Relaxed crystal structures

Hf3GaC2 (P63/mmc), relaxed in r2SCAN:
{"group": "P6_3/mmc", "cell": {"a": 3.291, "c": 19.188}, "sites": [["Hf", "2a", 0, 0, 0], ["Hf", "4f", "1/3", "2/3", 0.1334], ["Ga", "2b", 0, 0, 0.25], ["C", "4f", "1/3", "2/3", 0.5722]]}

Nb3GaC (Cmcm), relaxed in r2SCAN:
{"group": "Cmcm", "cell": {"a": 3.293, "b": 10.716, "c": 8.425}, "sites": [["Nb", "4c", 0, 0.0502, 0.25], ["Nb", "8f", 0, 0.3684, 0.0515], ["Ga", "4c", 0, 0.7444, 0.25], ["C", "4a", 0, 0, 0]]}

Nb3GaC (Pm-3m), relaxed in r2SCAN:
{"group": "Pm-3m", "cell": {"a": 4.281}, "sites": [["Ga", "1a", 0, 0, 0], ["C", "1b", 0.5, 0.5, 0.5], ["Nb", "3c", 0, 0.5, 0.5]]}

Zr3GaC (Pm-3m), relaxed in r2SCAN:
{"group": "Pm-3m", "cell": {"a": 4.498}, "sites": [["Ga", "1a", 0, 0, 0], ["C", "1b", 0.5, 0.5, 0.5], ["Zr", "3c", 0, 0.5, 0.5]]}
